Relaxed crystal structures

MgZr30Sn18Si5 (R-3m), relaxed in r2SCAN:
{"group": "R-3m", "cell": {"a": 15.03, "c": 17.698}, "sites": [["Mg", "3a", 0, 0, 0], ["Zr", "18f", 0.3343, 0, 0], ["Zr", "18g", 0.335, 0, 0.5], ["Zr", "18h", 0.0852, 0.9148, 0.4157], ["Zr", "18h", 0.0871, 0.9129, 0.7502], ["Zr", "18h", 0.0892, 0.9108, 0.0907], ["Sn", "18h", 0.1292, 0.8708, 0.9192], ["Sn", "18h", 0.1306, 0.8694, 0.5826], ["Sn", "18h", 0.1319, 0.8681, 0.2508], ["Si", "3b", 0, 0, 0.5], ["Si", "6c", 0, 0, 0.1666], ["Si", "6c", 0, 0, 0.3304]]}

Zr30PtSn18Si5 (R-3m), relaxed in r2SCAN:
{"group": "R-3m", "cell": {"a": 15.051, "c": 17.62}, "sites": [["Zr", "18f", 0.3337, 0, 0], ["Zr", "18g", 0.3332, 0, 0.5], ["Zr", "18h", 0.0857, 0.9143, 0.4166], ["Zr", "18h", 0.0855, 0.9145, 0.7516], ["Zr", "18h", 0.0881, 0.9119, 0.0844], ["Pt", "3a", 0, 0, 0], ["Sn", "18h", 0.1305, 0.8695, 0.5837], ["Sn", "18h", 0.1313, 0.8687, 0.9171], ["Sn", "18h", 0.1317, 0.8683, 0.25], ["Si", "3b", 0, 0, 0.5], ["Si", "6c", 0, 0, 0.1622], ["Si", "6c", 0, 0, 0.3319]]}

Zr30RuSn18Si5 (R-3m), relaxed in r2SCAN:
{"group": "R-3m", "cell": {"a": 15.051, "c": 17.597}, "sites": [["Zr", "18f", 0.3337, 0, 0], ["Zr", "18g", 0.3321, 0, 0.5], ["Zr", "18h", 0.0838, 0.9162, 0.751], ["Zr", "18h", 0.0864, 0.9136, 0.4181], ["Zr", "18h", 0.0871, 0.9129, 0.0803], ["Ru", "3a", 0, 0, 0], ["Sn", "18h", 0.1315, 0.8685, 0.2498], ["Sn", "18h", 0.1307, 0.8693, 0.5846], ["Sn", "18h", 0.1323, 0.8677, 0.9151], ["Si", "3b", 0, 0, 0.5], ["Si", "6c", 0, 0, 0.1577], ["Si", "6c", 0, 0, 0.3362]]}

Zr30GaSn18Si5 (R-3m), relaxed in r2SCAN:
{"group": "R-3m", "cell": {"a": 15.033, "c": 17.639}, "sites": [["Zr", "18f", 0.3336, 0, 0], ["Zr", "18g", 0.334, 0, 0.5], ["Zr", "18h", 0.0859, 0.9141, 0.4167], ["Zr", "18h", 0.0862, 0.9138, 0.75], ["Zr", "18h", 0.0869, 0.9131, 0.0849], ["Ga", "3a", 0, 0, 0], ["Sn", "18h", 0.1313, 0.8687, 0.5832], ["Sn", "18h", 0.1308, 0.8692, 0.9177], ["Sn", "18h", 0.1316, 0.8684, 0.2501], ["Si", "3b", 0, 0, 0.5], ["Si", "6c", 0, 0, 0.1663], ["Si", "6c", 0, 0, 0.3332]]}

Zr30AlSn18Si5 (R-3m), relaxed in r2SCAN:
{"group": "R-3m", "cell": {"a": 15.038, "c": 17.639}, "sites": [["Zr", "18f", 0.3339, 0, 0], ["Zr", "18g", 0.334, 0, 0.5], ["Zr", "18h", 0.086, 0.914, 0.4168], ["Zr", "18h", 0.0857, 0.9143, 0.7504], ["Zr", "18h", 0.0878, 0.9122, 0.0854], ["Al", "3a", 0, 0, 0], ["Sn", "18h", 0.131, 0.869, 0.5833], ["Sn", "18h", 0.1308, 0.8692, 0.9178], ["Sn", "18h", 0.1316, 0.8684, 0.2501], ["Si", "3b", 0, 0, 0.5], ["Si", "6c", 0, 0, 0.1639], ["Si", "6c", 0, 0, 0.3337]]}

Zr30Sn18Si5Sb (R-3m), relaxed in r2SCAN:
{"group": "R-3m", "cell": {"a": 15.069, "c": 17.688}, "sites": [["Zr", "18f", 0.3331, 0, 0], ["Zr", "18g", 0.3325, 0, 0.5], ["Zr", "18h", 0.0849, 0.9151, 0.9152], ["Zr", "18h", 0.0874, 0.9126, 0.2499], ["Zr", "18h", 0.0891, 0.9109, 0.5899], ["Sn", "18h", 0.1307, 0.8693, 0.0827], ["Sn", "18h", 0.1314, 0.8686, 0.417], ["Sn", "18h", 0.1322, 0.8678, 0.7517], ["Si", "3a", 0, 0, 0], ["Si", "6c", 0, 0, 0.1711], ["Si", "6c", 0, 0, 0.3276], ["Sb", "3b", 0, 0, 0.5]]}

ScZr30Sn18Si5 (R-3m), relaxed in r2SCAN:
{"group": "R-3m", "cell": {"a": 15.036, "c": 17.759}, "sites": [["Sc", "3a", 0, 0, 0], ["Zr", "18f", 0.3338, 0, 0], ["Zr", "18g", 0.3348, 0, 0.5], ["Zr", "18h", 0.0855, 0.9145, 0.4166], ["Zr", "18h", 0.0865, 0.9135, 0.7493], ["Zr", "18h", 0.0906, 0.9094, 0.0939], ["Sn", "18h", 0.1289, 0.8711, 0.9184], ["Sn", "18h", 0.1301, 0.8699, 0.5828], ["Sn", "18h", 0.1319, 0.8681, 0.2523], ["Si", "3b", 0, 0, 0.5], ["Si", "6c", 0, 0, 0.1648], ["Si", "6c", 0, 0, 0.3328]]}

ScZr30Sn18Si5 (R-3m), no spin, relaxed in r2SCAN:
{"group": "R-3m", "cell": {"a": 15.03, "c": 17.767}, "sites": [["Sc", "3a", 0, 0, 0], ["Zr", "18f", 0.334, 0, 0], ["Zr", "18g", 0.3351, 0, 0.5], ["Zr", "18h", 0.0853, 0.9147, 0.4163], ["Zr", "18h", 0.0865, 0.9135, 0.7495], ["Zr", "18h", 0.0903, 0.9097, 0.0942], ["Sn", "18h", 0.129, 0.871, 0.9188], ["Sn", "18h", 0.1303, 0.8697, 0.5827], ["Sn", "18h", 0.1319, 0.8681, 0.2521], ["Si", "3b", 0, 0, 0.5], ["Si", "6c", 0, 0, 0.1651], ["Si", "6c", 0, 0, 0.3326]]}
